Relaxed structures: Pn-3m SiC2N4(111) on R-3m RbYS2(10-14)

2 cells of SiC2N4(111) on 4 of RbYS2(10-14), with [10-1] along [20-2-1]; the film is strained by −0.4% and −4.8% in the plane and +4.3% along its normal. The learned potential PET-MAD placed the film on the substrate, for up to three pairs of terminations. DFT then relaxed up to 6 Å on each side of the interface, with the rest of the substrate held and the rest of the film rigid, and the same atoms of each slab alone.

The interface (40 C, 80 N, 28 Rb, 56 S, 20 Si and 28 Y atoms), relaxed in r2SCAN+rVV10:
252
Lattice="0 8.9362 0 -16.1899 0 0 0 0 51.2" pbc="T T F"
Rb -16.184 6.787 6.622
Rb -12.137 6.787 6.622
Rb -8.089 6.787 6.622
Rb -4.042 6.787 6.622
S -14.164 0.532 6.663
S -10.117 0.532 6.663
S -6.069 0.532 6.663
S -2.022 0.532 6.663
Y -12.143 2.256 7.098
Y -8.095 2.256 7.098
Y -4.048 2.256 7.098
Y 0 2.256 7.098
S -14.165 4.167 7.087
S -10.117 4.167 7.087
S -6.07 4.167 7.087
S -2.022 4.167 7.087
S -12.142 2.355 9.737
S -8.095 2.355 9.737
S -4.047 2.355 9.737
S 0 2.355 9.737
Y -14.167 4.265 9.846
Y -10.12 4.265 9.846
Y -6.072 4.265 9.846
Y -2.025 4.265 9.846
Rb -14.164 8.656 9.838
Rb -10.117 8.656 9.838
Rb -6.069 8.656 9.838
Rb -2.022 8.656 9.838
S -12.143 6.103 10.059
S -8.095 6.103 10.059
S -4.048 6.103 10.059
S 0 6.103 10.059
S -14.166 4.202 12.627
S -10.119 4.202 12.627
S -6.071 4.202 12.627
S -2.024 4.202 12.627
Rb -12.143 1.603 12.851
Rb -8.095 1.603 12.851
Rb -4.048 1.603 12.851
Rb 0 1.603 12.851
Y -12.143 6.071 12.851
Y -8.095 6.071 12.851
Y -4.048 6.071 12.851
Y 0 6.071 12.851
S -14.166 7.941 13.074
S -10.119 7.941 13.074
S -6.071 7.941 13.074
S -2.024 7.941 13.074
S -12.143 6.035 15.615
S -8.095 6.035 15.615
S -4.048 6.035 15.615
S 0 6.035 15.615
Rb -14.166 3.437 15.838
Rb -10.119 3.437 15.838
Rb -6.071 3.437 15.838
Rb -2.024 3.437 15.838
Y -14.166 7.905 15.838
Y -10.119 7.905 15.838
Y -6.071 7.905 15.838
Y -2.024 7.905 15.838
S -12.143 0.838 16.062
S -8.095 0.838 16.062
S -4.048 0.838 16.062
S 0 0.838 16.062
S -14.166 7.868 18.602
S -10.119 7.868 18.602
S -6.071 7.868 18.602
S -2.024 7.868 18.602
Y -12.143 0.802 18.826
Y -8.095 0.802 18.826
Y -4.048 0.802 18.826
Y 0 0.802 18.826
Rb -12.143 5.27 18.826
Rb -8.095 5.27 18.826
Rb -4.048 5.27 18.826
Rb 0 5.27 18.826
S -14.166 2.671 19.05
S -10.119 2.671 19.05
S -6.071 2.671 19.05
S -2.024 2.671 19.05
S -12.125 0.775 21.608
S -8.067 0.786 21.592
S -4.075 0.766 21.574
S 0 0.77 21.588
Y -6.086 2.605 21.686
Y -14.186 2.621 21.834
Y -10.076 2.617 21.837
Y -2.002 2.609 21.81
Rb -10.042 7.145 21.807
S -12.143 4.529 21.948
Rb -6.145 7.118 21.86
Rb -1.972 7.129 21.857
Rb -14.192 7.181 21.914
S -4.094 4.466 21.982
S -8.03 4.44 22.105
S 0 4.5 22.071
S -2.137 2.557 24.525
S -14.121 2.694 24.574
S -10.104 2.695 24.616
Y -12.055 4.497 24.585
Y -3.993 4.616 24.642
Rb -4.011 8.797 24.674
Rb -12.075 0.202 24.918
Y -0.144 4.335 24.865
Y -8.223 4.691 24.923
S -10.239 6.427 24.884
S -6.033 6.28 24.97
S -1.992 6.281 25.026
S -6.15 2.446 25.073
S -14.215 6.483 25.278
Rb -0.185 0.351 26.161
Rb -8.133 8.489 26.413
Si -5.33 2.474 26.993
N -4.262 3.807 27.043
N -0.086 3.707 27.07
N -12.474 4.832 27.13
N -8.278 4.875 27.217
Si -13.441 6.242 27.197
N -4.429 1.063 27.332
C -11.93 3.896 27.691
C -3.762 4.69 27.725
N -12.467 7.558 27.668
C -3.723 0.241 27.862
C -16.18 2.968 28
N -11.395 2.918 28.11
C -8.136 5.692 28.071
C -11.691 8.373 28.083
N -6.474 2.555 28.251
N -3.252 5.589 28.306
N -2.971 8.348 28.308
N -10.871 0.258 28.431
C -7.648 2.283 28.373
N -14.624 6.124 28.417
C -15.791 6.456 28.446
N -8.789 1.933 28.514
N -0.736 6.851 28.482
Si -10.413 1.812 28.922
N -16.073 2.098 28.892
N -7.976 6.628 28.892
Si -2.363 6.888 28.903
N -10.626 2.133 30.538
N -2.517 6.755 30.548
Si -16.096 2.155 30.573
Si -7.999 6.63 30.573
N -15.294 3.541 31.141
N -7.194 8.027 31.109
N -15.331 0.776 31.17
N -1.498 2.125 31.158
N -7.244 5.26 31.207
N -9.591 6.606 31.162
C -10.649 2.165 31.74
C -2.553 2.154 31.736
C -14.693 4.393 31.744
C -6.603 4.393 31.733
C -10.648 6.622 31.736
C -2.554 6.633 31.74
C -14.697 8.861 31.733
C -6.598 8.861 31.744
N -3.596 2.266 32.326
N -5.947 3.536 32.258
N -11.691 6.734 32.326
N -14.042 8.004 32.258
N -6.058 0.777 32.395
N -14.153 5.245 32.395
N -10.695 2.148 32.941
Si -5.197 2.163 32.858
Si -13.292 6.631 32.858
N -2.6 6.616 32.941
N -5.204 2.181 34.536
N -13.299 6.649 34.536
Si -10.7 2.162 34.618
Si -2.605 6.63 34.618
N -9.837 3.539 35.097
N -1.742 8.007 35.097
N -9.962 0.779 35.206
N -12.298 2.054 35.153
N -1.867 5.247 35.206
N -4.203 6.522 35.153
C -13.347 2.154 35.735
C -5.252 2.165 35.739
C -9.296 4.393 35.743
C -1.206 4.393 35.732
C -13.347 6.633 35.739
C -5.252 6.622 35.735
C -9.301 8.861 35.732
C -1.201 8.861 35.743
N -14.389 2.266 36.325
N -0.55 3.536 36.257
N -6.294 6.734 36.325
N -8.645 8.004 36.257
N -0.662 0.777 36.394
N -8.757 5.245 36.394
N -5.299 2.148 36.94
Si -15.99 2.163 36.857
N -13.394 6.616 36.94
Si -7.895 6.631 36.857
N -15.997 2.181 38.535
N -7.902 6.649 38.535
Si -5.304 2.162 38.617
Si -13.399 6.63 38.617
N -4.44 3.539 39.096
N -12.535 8.007 39.096
N -4.565 0.779 39.205
N -6.902 2.054 39.152
N -12.66 5.247 39.205
N -14.997 6.522 39.152
C -16.045 2.165 39.738
C -7.95 2.154 39.734
C -11.999 4.393 39.731
C -3.899 4.393 39.742
C -16.045 6.622 39.734
C -7.95 6.633 39.738
C -11.994 8.861 39.742
C -3.904 8.861 39.731
N -9.008 2.178 40.295
N -11.359 3.531 40.26
N -0.913 6.646 40.295
N -3.264 7.999 40.26
N -11.403 0.775 40.354
N -3.308 5.243 40.354
N -16.11 2.146 40.942
Si -10.591 2.17 40.917
N -8.015 6.614 40.942
Si -2.496 6.638 40.917
Si -15.894 1.982 42.562
N -10.623 2.322 42.558
Si -7.799 6.45 42.562
N -2.528 6.79 42.558
N -15.37 0.425 42.993
N -7.275 4.893 42.993
N -14.685 3.042 43.135
C -6.787 3.821 43.063
N -6.59 7.51 43.135
C -14.882 8.289 43.063
N -6.355 2.665 43.15
N -14.45 7.134 43.15
Si -4.925 1.907 43.346
N -1.178 2.299 43.327
C -13.897 3.899 43.3
Si -13.019 6.375 43.346
N -9.273 6.768 43.327
C -5.802 8.367 43.3
C -2.333 2.47 43.421
C -10.428 6.939 43.421
N -4.899 0.262 43.5
N -3.538 2.741 43.506
N -12.994 4.73 43.5
N -11.633 7.209 43.506
C -10.461 1.567 43.572
C -2.366 6.036 43.572
N -10.334 0.93 44.56
N -2.239 5.398 44.56

The strained slab of Pn-3m SiC2N4(111) alone (40 C, 80 N and 20 Si atoms), relaxed in r2SCAN+rVV10:
140
Lattice="0 8.9362 0 -16.1899 0 0 0 0 30.72" pbc="T T F"
N -4.198 4.082 6.695
N -6.674 2.496 6.797
N -1.674 1.592 6.988
C -3.702 5.11 7.13
C -7.775 2.418 7.301
N -3.229 6.152 7.509
Si -5.296 3.16 7.616
C -0.789 1.849 7.722
N -8.883 2.361 7.784
N -11.491 3.264 7.915
N -10.946 0.592 7.993
C -12.343 4.087 7.991
N -13.262 4.903 8.028
C -11.513 8.49 8.045
Si -13.414 6.532 8.084
N -14.821 7.297 8.092
C -16.047 7.429 8.133
N -12.011 7.37 8.056
N -1.018 7.626 8.151
C -4.027 0.834 8.516
N -4.566 1.919 8.487
N -15.984 2.129 8.496
Si -10.364 2.115 8.498
N -6.022 4.342 8.624
C -6.8 5.262 8.582
Si -2.642 7.275 8.62
N -7.592 6.194 8.676
N -3.582 8.66 8.673
Si -16.016 2.13 10.136
N -2.486 6.581 10.148
N -10.407 2.174 10.158
Si -7.905 6.575 10.328
N -9.559 6.626 10.67
N -7.145 8.025 10.721
N -15.228 0.77 10.829
N -1.389 2.083 10.823
N -15.166 3.489 10.763
N -7.26 5.293 11.185
C -10.557 2.132 11.357
C -2.462 2.121 11.354
C -14.601 4.36 11.362
C -6.511 4.36 11.351
C -10.557 6.589 11.354
C -2.462 6.6 11.357
C -14.606 8.829 11.351
C -6.506 8.829 11.362
N -3.504 2.233 11.944
N -5.856 3.503 11.876
N -11.599 6.701 11.944
N -13.95 7.971 11.876
N -5.967 0.744 12.013
N -14.062 5.212 12.013
Si -5.106 2.13 12.476
Si -13.2 6.598 12.476
N -10.604 2.115 12.559
N -2.509 6.583 12.559
Si -10.609 2.129 14.235
N -5.113 2.148 14.154
N -13.208 6.617 14.154
Si -2.514 6.597 14.235
N -9.746 3.506 14.715
N -1.651 7.974 14.715
N -9.871 0.746 14.824
N -12.207 2.022 14.771
N -1.776 5.214 14.824
N -4.112 6.49 14.771
C -1.115 4.36 15.35
C -9.21 8.829 15.35
C -13.255 2.121 15.353
C -5.161 2.132 15.356
C -9.205 4.36 15.361
C -13.256 6.6 15.356
C -5.16 6.589 15.353
C -1.11 8.829 15.361
N -14.298 2.233 15.942
N -0.459 3.503 15.875
N -6.203 6.701 15.942
N -8.554 7.971 15.875
N -0.57 0.744 16.012
N -8.665 5.212 16.012
Si -15.899 2.13 16.475
Si -7.804 6.598 16.475
N -5.207 2.115 16.558
N -13.302 6.583 16.558
N -15.906 2.148 18.152
Si -5.213 2.129 18.234
Si -13.307 6.597 18.234
N -7.811 6.617 18.152
N -4.349 3.506 18.714
N -12.444 7.974 18.714
N -4.474 0.746 18.823
N -6.81 2.022 18.77
N -12.569 5.214 18.823
N -14.905 6.49 18.77
C -11.908 4.36 19.349
C -3.813 8.829 19.349
C -15.954 2.132 19.355
C -7.859 2.121 19.352
C -3.808 4.36 19.36
C -15.954 6.589 19.352
C -7.859 6.6 19.355
C -11.903 8.829 19.36
N -8.917 2.146 19.913
N -11.268 3.498 19.878
N -0.822 6.614 19.913
N -3.172 7.966 19.878
N -11.311 0.742 19.972
N -3.216 5.21 19.972
Si -10.5 2.137 20.535
Si -2.405 6.605 20.535
N -16.019 2.113 20.56
N -7.924 6.581 20.56
Si -15.803 1.949 22.18
N -10.531 2.289 22.176
Si -7.708 6.418 22.18
N -2.436 6.757 22.176
N -15.278 0.392 22.61
N -7.184 4.86 22.61
C -6.696 3.788 22.68
C -14.791 8.257 22.68
N -6.264 2.633 22.768
N -14.594 3.01 22.753
N -14.359 7.101 22.768
N -6.499 7.478 22.753
N -1.087 2.267 22.945
C -13.806 3.867 22.918
N -9.182 6.735 22.945
C -5.711 8.335 22.918
Si -4.833 1.875 22.963
C -2.242 2.438 23.038
Si -12.928 6.343 22.963
C -10.337 6.906 23.038
N -4.808 0.229 23.117
N -3.447 2.708 23.124
N -12.903 4.697 23.117
N -11.542 7.177 23.124
C -10.37 1.535 23.189
C -2.275 6.003 23.189
N -10.243 0.897 24.178
N -2.148 5.365 24.178
